Relaxed crystal structures

Cu2FeGeS4 (I-42m), relaxed in PBE:
{"group": "I-42m", "cell": {"a": 5.323, "c": 10.588}, "sites": [["Cu", "4d", 0, 0.5, 0.25], ["Fe", "2a", 0, 0, 0], ["Ge", "2b", 0, 0, 0.5], ["S", "8i", 0.2516, 0.2516, 0.3742]]}

CuMnSI (P4/nmm), relaxed in PBE:
{"group": "P4/nmm", "origin": 1, "cell": {"a": 4.007, "c": 13.64}, "sites": [["Mn", "2a", 0, 0, 0], ["Cu", "2b", 0, 0, 0.5], ["S", "2c", 0, 0.5, 0.0915], ["I", "2c", 0, 0.5, 0.6287]]}

KCuMn3S4 (Cmme), relaxed in PBE:
{"group": "Cmme", "cell": {"a": 5.494, "b": 13.747, "c": 11.003}, "sites": [["Cu", "4a", 0.25, 0, 0], ["Mn", "4b", 0.25, 0, 0.5], ["Mn", "8l", 0.25, 0, 0.2478], ["S", "8m", 0, 0.0985, 0.1281], ["S", "8m", 0, 0.905, 0.375], ["K", "4g", 0, 0.25, 0.8547]]}

KCuMnS2 (Cmmm), relaxed in PBE:
{"group": "Cmmm", "cell": {"a": 5.515, "b": 13.333, "c": 11.042}, "sites": [["Mn", "8m", 0.25, 0.25, 0.1259], ["Cu", "8m", 0.25, 0.25, 0.381], ["S", "4i", 0, 0.1491, 0], ["S", "8n", 0, 0.349, 0.2439], ["S", "4j", 0, 0.1429, 0.5], ["K", "2b", 0.5, 0, 0], ["K", "4k", 0, 0, 0.268], ["K", "2c", 0.5, 0, 0.5]]}

LiCuMnS2 (P21/m), relaxed in PBE:
{"group": "P2_1/m", "cell": {"a": 6.744, "b": 3.811, "c": 6.4, "beta": 87.7}, "sites": [["Mn", "2e", 0.0886, 0.75, 0.6263], ["Cu", "2e", 0.5697, 0.25, 0.6222], ["S", "2e", 0.1002, 0.75, 0.2602], ["S", "2e", 0.5937, 0.25, 0.2398], ["Li", "2e", 0.7038, 0.75, -0.0114]]}

KCuMn3S4 (Ima2), relaxed in PBE:
{"group": "Ima2", "cell": {"a": 13.902, "b": 5.502, "c": 11.045}, "sites": [["Cu", "4a", 0, 0, 0], ["Mn", "4a", 0, 0, 0.2519], ["Mn", "4a", 0, 0, 0.4998], ["Mn", "4a", 0, 0, 0.7467], ["S", "8c", 0.0963, 0.2533, 0.1277], ["S", "8c", 0.0961, 0.7529, 0.3717], ["K", "4b", 0.25, 0.2616, 0.3776]]}

LiCuMn3S4 (Pban), relaxed in PBE:
{"group": "Pban", "origin": 1, "cell": {"a": 5.545, "b": 11.104, "c": 5.814}, "sites": [["Cu", "2a", 0, 0, 0], ["Mn", "2b", 0.5, 0, 0], ["Mn", "4i", 0, 0.2527, 0], ["Li", "2d", 0, 0, 0.5], ["S", "8m", 0.251, 0.1274, 0.228]]}

RbCuMn3S4 (Ima2), relaxed in PBE:
{"group": "Ima2", "cell": {"a": 14.48, "b": 5.52, "c": 11.081}, "sites": [["Cu", "4a", 0, 0, 0], ["Mn", "4a", 0, 0, 0.2519], ["Mn", "4a", 0, 0, 0.4998], ["Mn", "4a", 0, 0, 0.7467], ["S", "8c", 0.092, 0.2532, 0.1277], ["S", "8c", 0.0919, 0.7529, 0.3717], ["Rb", "4b", 0.25, 0.2603, 0.378]]}
